Relaxed structures: Pm-3m RuAl(100) on Pm-3m CsPbCl3(100)

13 cells of RuAl(100) on 4 of CsPbCl3(100), with [02-3] along [010]; the film is strained by +4.8% and +4.8% in the plane and −3.6% along its normal. The learned potential PET-MAD placed the film on the substrate, for up to three pairs of terminations. DFT then relaxed up to 6 Å on each side of the interface, with the rest of the substrate held and the rest of the film rigid, and the same atoms of each slab alone.

The interface (52 Al, 48 Cl, 16 Cs, 16 Pb and 52 Ru atoms), relaxed in r2SCAN+rVV10:
184
Lattice="11.2503 0 0 0 11.2503 0 0 0 44.8" pbc="T T F"
Cl 2.775 2.801 6.575
Cl 8.401 2.801 6.575
Cl 2.775 8.427 6.575
Cl 8.401 8.427 6.575
Cs 5.617 5.624 7.12
Cs 11.243 5.624 7.12
Cs 5.617 11.249 7.12
Cs 11.243 11.249 7.12
Pb 2.801 2.815 9.346
Pb 8.426 2.815 9.346
Pb 2.801 8.44 9.346
Pb 8.426 8.44 9.346
Cl 2.793 0.001 9.479
Cl 8.418 0.001 9.479
Cl 5.617 2.798 9.484
Cl 11.242 2.798 9.484
Cl 2.793 5.627 9.479
Cl 8.418 5.627 9.479
Cl 5.617 8.424 9.484
Cl 11.242 8.424 9.484
Cs 0 0 12.271
Cs 5.625 0 12.271
Cl 2.813 2.813 12.271
Cl 8.438 2.813 12.271
Cs 0 5.625 12.271
Cs 5.625 5.625 12.271
Cl 2.813 8.438 12.271
Cl 8.438 8.438 12.271
Cl 2.813 0 15.084
Cl 8.438 0 15.084
Cl 0 2.813 15.084
Pb 2.813 2.813 15.084
Cl 5.625 2.813 15.084
Pb 8.438 2.813 15.084
Cl 2.813 5.625 15.084
Cl 8.438 5.625 15.084
Cl 0 8.438 15.084
Pb 2.813 8.438 15.084
Cl 5.625 8.438 15.084
Pb 8.438 8.438 15.084
Cs 0 0 17.896
Cs 5.625 0 17.896
Cl 2.813 2.813 17.896
Cl 8.438 2.813 17.896
Cs 0 5.625 17.896
Cs 5.625 5.625 17.896
Cl 2.813 8.438 17.896
Cl 8.438 8.438 17.896
Cl 2.813 0 20.709
Cl 8.438 0 20.709
Cl 0 2.813 20.709
Pb 2.813 2.813 20.709
Cl 5.625 2.813 20.709
Pb 8.438 2.813 20.709
Cl 2.813 5.625 20.709
Cl 8.438 5.625 20.709
Cl 0 8.438 20.709
Pb 2.813 8.438 20.709
Cl 5.625 8.438 20.709
Pb 8.438 8.438 20.709
Cs 5.808 11.135 23.1
Cs 11.151 11.182 23.065
Cs 5.65 5.665 23.183
Cl 2.808 3.108 23.491
Cl 8.212 8.256 23.482
Cl 3.211 8.413 23.489
Cl 8.288 2.983 23.552
Cs 10.923 5.65 23.576
Cl 8.934 0.062 25.787
Cl 11.2 8.705 25.964
Cl 1.329 0.403 26.14
Pb 2.612 2.811 26.344
Cl 4.858 0.412 26.449
Pb 2.808 9.116 26.388
Cl 1.901 6.015 26.455
Pb 8.268 8.717 26.587
Cl 11.08 3.417 26.72
Cl 8.601 5.606 26.658
Cl 5.454 6.991 26.657
Pb 7.713 2.302 26.778
Ru 0.864 4.921 28.392
Ru 6.196 8.534 28.448
Ru 10.853 8.789 28.407
Ru 8.588 11.216 28.366
Ru 1.522 0.641 28.52
Ru 5.602 1.588 28.501
Ru 7.694 4.326 28.519
Ru 4.826 5.62 28.547
Ru 9.469 6.862 28.497
Ru 2.349 7.375 28.496
Ru 4.43 10.21 28.484
Ru 10.171 2.252 28.628
Ru 3.687 3.463 28.694
Al 10.655 0.01 29.808
Al 1.26 2.822 29.844
Al 9.877 4.591 29.833
Al 2.01 9.653 29.775
Al 7.907 1.976 29.891
Al 7.09 6.349 29.887
Al 8.726 8.993 29.859
Al 6.459 10.758 29.9
Al 3.627 1.046 29.958
Al 5.725 3.694 30.043
Al 0.361 6.986 29.984
Al 4.366 7.919 29.987
Al 2.77 5.464 30.063
Ru 10.231 2.382 31.191
Ru 9.294 6.706 31.228
Ru 6.666 8.455 31.232
Ru 11.065 9.246 31.236
Ru 1.504 0.609 31.271
Ru 3.345 3.258 31.319
Ru 0.677 4.88 31.349
Ru 5.002 5.835 31.341
Ru 4.134 10.172 31.282
Ru 8.492 11.074 31.305
Ru 5.854 1.514 31.366
Ru 7.726 4.166 31.352
Ru 2.369 7.594 31.411
Al 10.636 0.19 32.737
Al 8.884 8.865 32.716
Al 1.963 9.765 32.745
Al 3.676 1.056 32.763
Al 8.067 1.948 32.753
Al 1.133 2.757 32.75
Al 5.479 3.688 32.791
Al 9.805 4.561 32.778
Al 2.838 5.392 32.799
Al 7.182 6.319 32.755
Al 0.184 7.119 32.766
Al 4.593 8.024 32.779
Al 6.316 10.574 32.752
Ru 1.549 0.642 34.187
Ru 5.876 1.508 34.187
Ru 10.203 2.373 34.187
Ru 3.28 3.239 34.187
Ru 7.607 4.104 34.187
Ru 0.684 4.97 34.187
Ru 5.011 5.835 34.187
Ru 9.338 6.7 34.187
Ru 2.415 7.566 34.187
Ru 6.742 8.431 34.187
Ru 11.069 9.296 34.187
Ru 4.145 10.162 34.187
Ru 8.472 11.027 34.187
Al 10.638 0.21 35.563
Al 3.714 1.075 35.563
Al 8.041 1.941 35.563
Al 1.118 2.806 35.563
Al 5.445 3.672 35.563
Al 9.772 4.537 35.563
Al 2.849 5.402 35.563
Al 7.176 6.268 35.563
Al 0.253 7.133 35.563
Al 4.58 7.999 35.563
Al 8.907 8.864 35.563
Al 1.984 9.729 35.563
Al 6.311 10.595 35.563
Ru 1.548 0.639 37.143
Ru 5.875 1.504 37.143
Ru 10.202 2.37 37.143
Ru 3.279 3.235 37.143
Ru 7.606 4.101 37.143
Ru 0.683 4.966 37.143
Ru 5.01 5.831 37.143
Ru 9.337 6.697 37.143
Ru 2.414 7.562 37.143
Ru 6.741 8.428 37.143
Ru 11.068 9.293 37.143
Ru 4.144 10.158 37.143
Ru 8.472 11.024 37.143
Al 10.635 0.21 38.286
Al 3.712 1.075 38.286
Al 8.039 1.941 38.286
Al 1.116 2.806 38.286
Al 5.443 3.672 38.286
Al 9.77 4.537 38.286
Al 2.847 5.402 38.286
Al 7.174 6.268 38.286
Al 0.251 7.133 38.286
Al 4.577 7.999 38.286
Al 8.905 8.864 38.286
Al 1.981 9.729 38.286
Al 6.308 10.595 38.286

The strained slab of Pm-3m RuAl(100) alone (52 Al and 52 Ru atoms), relaxed in r2SCAN+rVV10:
104
Lattice="11.2503 0 0 0 11.2503 0 0 0 23.04" pbc="T T F"
Ru 1.086 0.542 6.75
Ru 5.463 1.323 6.706
Ru 10.434 2.182 6.692
Ru 3.598 3.255 6.656
Ru 0.549 5.279 6.678
Ru 5.138 5.451 6.67
Ru 9.373 6.197 6.714
Ru 2 7.537 6.66
Ru 6.538 8.751 6.68
Ru 0.243 9.421 6.705
Ru 4.522 10.239 6.72
Ru 8.321 10.914 6.655
Ru 7.533 4.583 6.777
Al 1.221 2.969 7.948
Al 4.456 7.85 7.941
Al 8.021 1.875 7.958
Al 2.825 5.385 8.033
Al 8.914 8.848 7.997
Al 10.357 0.107 8.116
Al 3.501 1.075 8.106
Al 9.877 4.308 8.11
Al 7.049 6.556 8.057
Al 2.185 9.725 8.094
Al 5.459 3.568 8.188
Al 0.153 7.164 8.196
Al 6.417 10.683 8.22
Ru 1.436 0.642 9.412
Ru 7.608 4.122 9.368
Ru 4.977 5.815 9.439
Ru 9.282 6.656 9.406
Ru 2.39 7.543 9.449
Ru 11.065 9.3 9.439
Ru 5.837 1.498 9.479
Ru 10.212 2.3 9.46
Ru 3.251 3.243 9.475
Ru 0.688 4.973 9.483
Ru 6.685 8.482 9.483
Ru 4.178 10.145 9.455
Ru 8.436 11.011 9.571
Al 3.651 1.056 10.905
Al 8.014 1.981 10.89
Al 1.096 2.798 10.908
Al 5.438 3.677 10.93
Al 9.742 4.516 10.909
Al 2.837 5.402 10.922
Al 7.141 6.255 10.901
Al 0.21 7.133 10.93
Al 4.539 7.968 10.902
Al 8.9 8.806 10.895
Al 1.971 9.729 10.902
Al 10.623 0.184 10.95
Al 6.265 10.595 10.971
Ru 1.523 0.633 12.335
Ru 5.85 1.498 12.335
Ru 10.177 2.364 12.335
Ru 3.254 3.229 12.335
Ru 7.581 4.095 12.335
Ru 0.658 4.96 12.335
Ru 4.985 5.825 12.335
Ru 9.312 6.691 12.335
Ru 2.389 7.556 12.335
Ru 6.715 8.422 12.335
Ru 11.043 9.287 12.335
Ru 4.119 10.152 12.335
Ru 8.446 11.018 12.335
Al 10.611 0.2 13.711
Al 3.688 1.066 13.711
Al 8.015 1.931 13.711
Al 1.092 2.797 13.711
Al 5.419 3.662 13.711
Al 9.746 4.527 13.711
Al 2.823 5.393 13.711
Al 7.15 6.258 13.711
Al 0.227 7.124 13.711
Al 4.554 7.989 13.711
Al 8.881 8.854 13.711
Al 1.957 9.72 13.711
Al 6.285 10.585 13.711
Ru 1.522 0.629 15.291
Ru 5.849 1.495 15.291
Ru 10.176 2.36 15.291
Ru 3.253 3.226 15.291
Ru 7.58 4.091 15.291
Ru 0.657 4.957 15.291
Ru 4.984 5.822 15.291
Ru 9.311 6.687 15.291
Ru 2.388 7.553 15.291
Ru 6.715 8.418 15.291
Ru 11.042 9.284 15.291
Ru 4.118 10.149 15.291
Ru 8.445 11.014 15.291
Al 10.609 0.201 16.435
Al 3.686 1.066 16.435
Al 8.013 1.931 16.435
Al 1.09 2.797 16.435
Al 5.417 3.662 16.435
Al 9.744 4.527 16.435
Al 2.821 5.393 16.435
Al 7.148 6.258 16.435
Al 0.224 7.124 16.435
Al 4.551 7.989 16.435
Al 8.878 8.855 16.435
Al 1.955 9.72 16.435
Al 6.282 10.585 16.435

The interface (52 Al, 48 Cl, 16 Cs, 16 Pb and 52 Ru atoms), relaxed in r2SCAN+rVV10:
184
Lattice="11.2503 0 0 0 11.2503 0 0 0 44.8" pbc="T T F"
Pb 2.801 2.806 6.592
Pb 8.427 2.806 6.592
Pb 2.801 8.431 6.592
Pb 8.427 8.431 6.592
Cl 5.622 2.8 6.986
Cl 11.247 2.8 6.986
Cl 2.805 5.62 6.986
Cl 8.431 5.62 6.986
Cl 5.622 8.426 6.986
Cl 11.247 8.426 6.986
Cl 2.805 11.245 6.986
Cl 8.431 11.245 6.986
Cl 2.81 2.803 9.267
Cl 8.435 2.803 9.267
Cs 5.623 5.618 9.314
Cs 11.249 5.618 9.314
Cl 2.81 8.428 9.267
Cl 8.435 8.428 9.267
Cs 5.623 11.243 9.314
Cs 11.249 11.243 9.314
Cl 2.813 0 12.139
Cl 8.438 0 12.139
Cl 0 2.813 12.139
Pb 2.813 2.813 12.139
Cl 5.625 2.813 12.139
Pb 8.438 2.813 12.139
Cl 2.813 5.625 12.139
Cl 8.438 5.625 12.139
Cl 0 8.438 12.139
Pb 2.813 8.438 12.139
Cl 5.625 8.438 12.139
Pb 8.438 8.438 12.139
Cs 0 0 14.951
Cs 5.625 0 14.951
Cl 2.813 2.813 14.951
Cl 8.438 2.813 14.951
Cs 0 5.625 14.951
Cs 5.625 5.625 14.951
Cl 2.813 8.438 14.951
Cl 8.438 8.438 14.951
Cl 2.813 0 17.764
Cl 8.438 0 17.764
Cl 0 2.813 17.764
Pb 2.813 2.813 17.764
Cl 5.625 2.813 17.764
Pb 8.438 2.813 17.764
Cl 2.813 5.625 17.764
Cl 8.438 5.625 17.764
Cl 0 8.438 17.764
Pb 2.813 8.438 17.764
Cl 5.625 8.438 17.764
Pb 8.438 8.438 17.764
Cs 0 0 20.576
Cs 5.625 0 20.576
Cl 2.813 2.813 20.576
Cl 8.438 2.813 20.576
Cs 0 5.625 20.576
Cs 5.625 5.625 20.576
Cl 2.813 8.438 20.576
Cl 8.438 8.438 20.576
Cl 5.606 2.793 23.026
Cl 2.832 0.002 23.11
Cl 2.763 5.61 23.124
Cl 8.437 5.615 23.148
Cl 11.233 8.469 23.115
Cl 5.623 8.406 23.162
Pb 2.821 8.424 23.35
Cl 8.393 11.244 23.327
Pb 2.811 2.791 23.375
Pb 8.377 2.815 23.434
Cl 11.233 2.783 23.353
Pb 8.439 8.423 23.406
Cs 5.498 5.596 25.471
Cs 0.024 5.751 25.534
Cs 0.142 11.167 25.534
Cs 5.514 11.119 25.669
Cl 2.899 8.46 26.155
Cl 3.13 2.551 26.251
Cl 7.774 3.123 26.331
Cl 8.711 8.23 26.31
Ru 7.406 1.746 28.4
Ru 3.579 3.817 28.422
Ru 8.397 4.479 28.408
Ru 10.032 7.51 28.436
Ru 3.598 7.915 28.433
Ru 7.386 8.58 28.441
Ru 2.293 1.486 28.457
Ru 4.982 10.596 28.503
Ru 0.02 3.115 28.579
Ru 1.465 5.07 28.603
Ru 5.742 6.818 28.617
Ru 0.03 10.003 28.598
Ru 9.351 0.351 28.657
Al 4.51 1.557 29.817
Al 6.276 4.24 29.775
Al 10.393 5.216 29.844
Al 0.982 7.575 29.768
Al 2.753 10.373 29.75
Al 8.081 6.682 29.917
Al 7.031 10.958 29.905
Al 0.286 0.896 29.975
Al 9.001 2.642 29.986
Al 3.614 5.887 29.973
Al 9.434 9.296 30.013
Al 5.331 8.734 30.078
Al 1.966 3.217 30.174
Ru 6.706 2.022 31.133
Ru 0.562 9.82 31.149
Ru 4.147 3.766 31.242
Ru 3.14 8.1 31.187
Ru 9.27 0.325 31.28
Ru 8.378 4.653 31.348
Ru 1.424 5.492 31.274
Ru 5.803 6.39 31.252
Ru 10.148 7.255 31.346
Ru 2.389 1.119 31.374
Ru 11.022 2.972 31.383
Ru 7.47 8.931 31.385
Ru 4.873 10.759 31.362
Al 0.157 0.709 32.75
Al 4.564 1.664 32.746
Al 6.228 4.188 32.724
Al 3.628 5.948 32.736
Al 1.059 7.686 32.731
Al 2.72 10.195 32.735
Al 7.099 11.177 32.737
Al 8.782 2.457 32.757
Al 1.962 3.363 32.806
Al 10.54 5.109 32.773
Al 7.954 6.786 32.771
Al 5.289 8.521 32.776
Al 9.711 9.43 32.764
Ru 9.255 0.315 34.176
Ru 2.332 1.181 34.176
Ru 6.659 2.046 34.176
Ru 10.986 2.912 34.176
Ru 4.062 3.777 34.176
Ru 8.389 4.642 34.176
Ru 1.466 5.508 34.176
Ru 5.793 6.373 34.176
Ru 10.12 7.239 34.176
Ru 3.197 8.104 34.176
Ru 7.524 8.969 34.176
Ru 0.601 9.835 34.176
Ru 4.928 10.7 34.176
Al 0.17 0.748 35.552
Al 4.497 1.614 35.552
Al 8.824 2.479 35.552
Al 1.9 3.345 35.552
Al 6.228 4.21 35.552
Al 10.555 5.075 35.552
Al 3.631 5.941 35.552
Al 7.958 6.806 35.552
Al 1.035 7.671 35.552
Al 5.362 8.537 35.552
Al 9.689 9.402 35.552
Al 2.766 10.268 35.552
Al 7.093 11.133 35.552
Ru 9.254 0.312 37.132
Ru 2.331 1.177 37.132
Ru 6.658 2.043 37.132
Ru 10.985 2.908 37.132
Ru 4.061 3.773 37.132
Ru 8.388 4.639 37.132
Ru 1.465 5.504 37.132
Ru 5.792 6.37 37.132
Ru 10.119 7.235 37.132
Ru 3.196 8.101 37.132
Ru 7.523 8.966 37.132
Ru 0.6 9.831 37.132
Ru 4.927 10.697 37.132
Al 0.167 0.748 38.276
Al 4.494 1.614 38.276
Al 8.821 2.479 38.276
Al 1.898 3.345 38.276
Al 6.225 4.21 38.276
Al 10.552 5.075 38.276
Al 3.629 5.941 38.276
Al 7.956 6.806 38.276
Al 1.033 7.672 38.276
Al 5.36 8.537 38.276
Al 9.687 9.402 38.276
Al 2.764 10.268 38.276
Al 7.091 11.133 38.276

The interface (52 Al, 48 Cl, 16 Cs, 16 Pb and 52 Ru atoms), relaxed in r2SCAN+rVV10:
184
Lattice="11.2503 0 0 0 11.2503 0 0 0 46.08" pbc="T T F"
Cl 2.775 2.801 7.048
Cl 8.401 2.801 7.048
Cl 2.775 8.427 7.048
Cl 8.401 8.427 7.048
Cs 5.617 5.624 7.592
Cs 11.243 5.624 7.592
Cs 5.617 11.249 7.592
Cs 11.243 11.249 7.592
Pb 2.801 2.815 9.818
Pb 8.426 2.815 9.818
Pb 2.801 8.44 9.818
Pb 8.426 8.44 9.818
Cl 2.793 0.001 9.952
Cl 8.418 0.001 9.952
Cl 5.617 2.798 9.956
Cl 11.242 2.798 9.956
Cl 2.793 5.627 9.952
Cl 8.418 5.627 9.952
Cl 5.617 8.424 9.956
Cl 11.242 8.424 9.956
Cs 0 0 12.743
Cs 5.625 0 12.743
Cl 2.813 2.813 12.743
Cl 8.438 2.813 12.743
Cs 0 5.625 12.743
Cs 5.625 5.625 12.743
Cl 2.813 8.438 12.743
Cl 8.438 8.438 12.743
Cl 2.813 0 15.556
Cl 8.438 0 15.556
Cl 0 2.813 15.556
Pb 2.813 2.813 15.556
Cl 5.625 2.813 15.556
Pb 8.438 2.813 15.556
Cl 2.813 5.625 15.556
Cl 8.438 5.625 15.556
Cl 0 8.438 15.556
Pb 2.813 8.438 15.556
Cl 5.625 8.438 15.556
Pb 8.438 8.438 15.556
Cs 0 0 18.369
Cs 5.625 0 18.369
Cl 2.813 2.813 18.369
Cl 8.438 2.813 18.369
Cs 0 5.625 18.369
Cs 5.625 5.625 18.369
Cl 2.813 8.438 18.369
Cl 8.438 8.438 18.369
Cl 2.813 0 21.181
Cl 8.438 0 21.181
Cl 0 2.813 21.181
Pb 2.813 2.813 21.181
Cl 5.625 2.813 21.181
Pb 8.438 2.813 21.181
Cl 2.813 5.625 21.181
Cl 8.438 5.625 21.181
Cl 0 8.438 21.181
Pb 2.813 8.438 21.181
Cl 5.625 8.438 21.181
Pb 8.438 8.438 21.181
Cs 5.609 5.652 23.497
Cs 5.624 11.244 23.654
Cs 11.124 0.161 23.864
Cs 0.084 5.814 23.873
Cl 2.908 8.433 23.922
Cl 2.979 2.731 24.003
Cl 8.4 2.655 24.008
Cl 8.336 8.271 24
Cl 10.834 8.498 26.748
Pb 3.469 3.568 26.812
Cl 2.783 6.375 26.794
Pb 7.961 7.956 26.818
Cl 1.836 0.638 26.911
Cl 0.766 3.856 26.874
Cl 9.338 5.57 26.873
Cl 5.108 9.557 26.874
Cl 8.363 10.706 26.882
Cl 5.851 5.168 26.973
Pb 2.341 9.128 26.965
Pb 9.028 2.378 27.261
Al 1.777 0.045 29.242
Al 0.862 4.146 29.222
Al 9.553 5.855 29.223
Al 2.653 6.686 29.166
Al 11.213 8.478 29.158
Al 4.575 9.415 29.226
Al 5.339 5.133 29.289
Al 8.702 10.345 29.252
Al 6.117 0.785 29.426
Al 10.557 1.528 29.365
Al 7.705 3.397 29.383
Al 3.54 2.387 29.453
Al 6.9 7.652 29.492
Ru 2.243 8.974 30.139
Ru 3.091 4.601 30.425
Ru 0.478 6.342 30.444
Ru 9.123 8.093 30.424
Ru 8.286 1.179 30.545
Ru 9.987 3.743 30.504
Ru 4.769 7.234 30.545
Ru 10.894 10.644 30.515
Ru 3.969 0.274 30.554
Ru 1.365 2.049 30.644
Ru 5.658 2.93 30.623
Ru 7.416 5.511 30.637
Ru 6.571 9.858 30.605
Al 0.91 4.246 32.021
Al 9.62 5.937 32.021
Al 2.61 6.797 31.976
Al 0.082 8.495 31.97
Al 4.341 9.376 32.022
Al 8.741 10.248 32.038
Al 1.796 11.054 32.014
Al 6.125 0.747 32.099
Al 10.414 1.586 32.066
Al 3.521 2.477 32.11
Al 7.874 3.313 32.082
Al 5.201 5.084 32.06
Al 6.98 7.68 32.111
Ru 2.214 8.941 33.418
Ru 3.942 0.293 33.478
Ru 8.279 1.155 33.49
Ru 1.345 2.027 33.489
Ru 5.689 2.909 33.495
Ru 10.019 3.769 33.474
Ru 3.069 4.639 33.458
Ru 7.416 5.491 33.491
Ru 0.492 6.369 33.464
Ru 4.798 7.23 33.474
Ru 9.159 8.089 33.454
Ru 6.54 9.825 33.493
Ru 10.883 10.674 33.466
Al 6.112 0.734 34.871
Al 10.439 1.599 34.871
Al 3.516 2.464 34.871
Al 7.843 3.33 34.871
Al 0.92 4.195 34.871
Al 5.247 5.061 34.871
Al 9.574 5.926 34.871
Al 2.651 6.791 34.871
Al 6.978 7.657 34.871
Al 0.054 8.522 34.871
Al 4.381 9.387 34.871
Al 8.708 10.253 34.871
Al 1.785 11.118 34.871
Ru 3.953 0.303 36.334
Ru 8.28 1.168 36.334
Ru 1.357 2.034 36.334
Ru 5.684 2.899 36.334
Ru 10.011 3.764 36.334
Ru 3.088 4.63 36.334
Ru 7.415 5.495 36.334
Ru 0.492 6.361 36.334
Ru 4.819 7.226 36.334
Ru 9.146 8.091 36.334
Ru 2.222 8.957 36.334
Ru 6.549 9.822 36.334
Ru 10.877 10.688 36.334
Al 6.116 0.734 37.769
Al 10.443 1.599 37.769
Al 3.52 2.465 37.769
Al 7.847 3.33 37.769
Al 0.924 4.195 37.769
Al 5.251 5.061 37.769
Al 9.578 5.926 37.769
Al 2.655 6.792 37.769
Al 6.982 7.657 37.769
Al 0.059 8.522 37.769
Al 4.386 9.388 37.769
Al 8.713 10.253 37.769
Al 1.789 11.119 37.769
Ru 3.954 0.302 39.033
Ru 8.281 1.167 39.033
Ru 1.358 2.033 39.033
Ru 5.685 2.898 39.033
Ru 10.012 3.764 39.033
Ru 3.089 4.629 39.033
Ru 7.416 5.494 39.033
Ru 0.493 6.36 39.033
Ru 4.82 7.225 39.033
Ru 9.147 8.091 39.033
Ru 2.223 8.956 39.033
Ru 6.55 9.821 39.033
Ru 10.877 10.687 39.033

The strained slab of Pm-3m RuAl(100) alone (52 Al and 52 Ru atoms), relaxed in r2SCAN+rVV10:
104
Lattice="11.2503 0 0 0 11.2503 0 0 0 23.04" pbc="T T F"
Al 6.107 0.729 6.679
Al 10.434 1.595 6.679
Al 3.511 2.46 6.679
Al 7.838 3.325 6.679
Al 0.915 4.191 6.679
Al 5.242 5.056 6.679
Al 9.569 5.922 6.679
Al 2.646 6.787 6.679
Al 6.973 7.652 6.679
Al 0.05 8.518 6.679
Al 4.377 9.383 6.679
Al 8.704 10.249 6.679
Al 1.78 11.114 6.679
Ru 3.944 0.297 7.827
Ru 8.271 1.162 7.827
Ru 1.348 2.027 7.827
Ru 5.675 2.893 7.827
Ru 10.002 3.758 7.827
Ru 3.078 4.624 7.827
Ru 7.405 5.489 7.827
Ru 0.482 6.354 7.827
Ru 4.809 7.22 7.827
Ru 9.136 8.085 7.827
Ru 2.213 8.951 7.827
Ru 6.54 9.816 7.827
Ru 10.867 10.681 7.827
Al 6.107 0.729 9.389
Al 10.434 1.595 9.389
Al 3.511 2.46 9.389
Al 7.838 3.325 9.389
Al 0.915 4.191 9.389
Al 5.242 5.056 9.389
Al 9.569 5.922 9.389
Al 2.646 6.787 9.389
Al 6.973 7.653 9.389
Al 0.05 8.518 9.389
Al 4.377 9.383 9.388
Al 8.704 10.249 9.389
Al 1.78 11.114 9.389
Ru 3.944 0.297 10.801
Ru 8.271 1.162 10.801
Ru 1.348 2.027 10.801
Ru 5.675 2.893 10.801
Ru 10.002 3.758 10.801
Ru 3.079 4.624 10.801
Ru 7.405 5.489 10.801
Ru 0.482 6.354 10.801
Ru 4.809 7.22 10.801
Ru 9.136 8.085 10.801
Ru 2.213 8.951 10.801
Ru 6.54 9.816 10.801
Ru 10.867 10.682 10.801
Al 6.107 0.729 12.203
Al 10.434 1.595 12.203
Al 3.511 2.46 12.203
Al 7.838 3.325 12.203
Al 0.914 4.191 12.203
Al 5.241 5.056 12.203
Al 9.568 5.921 12.203
Al 2.645 6.787 12.203
Al 6.972 7.652 12.203
Al 0.049 8.518 12.203
Al 4.376 9.383 12.203
Al 8.703 10.248 12.203
Al 1.78 11.114 12.203
Ru 3.948 0.298 13.666
Ru 8.275 1.164 13.666
Ru 1.351 2.029 13.666
Ru 5.679 2.895 13.666
Ru 10.006 3.76 13.666
Ru 3.082 4.625 13.666
Ru 7.409 5.491 13.666
Ru 0.486 6.356 13.666
Ru 4.813 7.222 13.666
Ru 9.14 8.087 13.666
Ru 2.217 8.953 13.666
Ru 6.544 9.818 13.666
Ru 10.871 10.683 13.666
Al 6.111 0.729 15.101
Al 10.438 1.595 15.101
Al 3.515 2.46 15.101
Al 7.842 3.325 15.101
Al 0.918 4.191 15.101
Al 5.245 5.056 15.101
Al 9.572 5.922 15.101
Al 2.649 6.787 15.101
Al 6.976 7.652 15.101
Al 0.053 8.518 15.101
Al 4.38 9.383 15.101
Al 8.707 10.249 15.101
Al 1.784 11.114 15.101
Ru 3.949 0.297 16.365
Ru 8.276 1.163 16.365
Ru 1.353 2.028 16.365
Ru 5.679 2.894 16.365
Ru 10.007 3.759 16.365
Ru 3.083 4.625 16.365
Ru 7.41 5.49 16.365
Ru 0.487 6.355 16.365
Ru 4.814 7.221 16.365
Ru 9.141 8.086 16.365
Ru 2.218 8.952 16.365
Ru 6.545 9.817 16.365
Ru 10.872 10.682 16.365
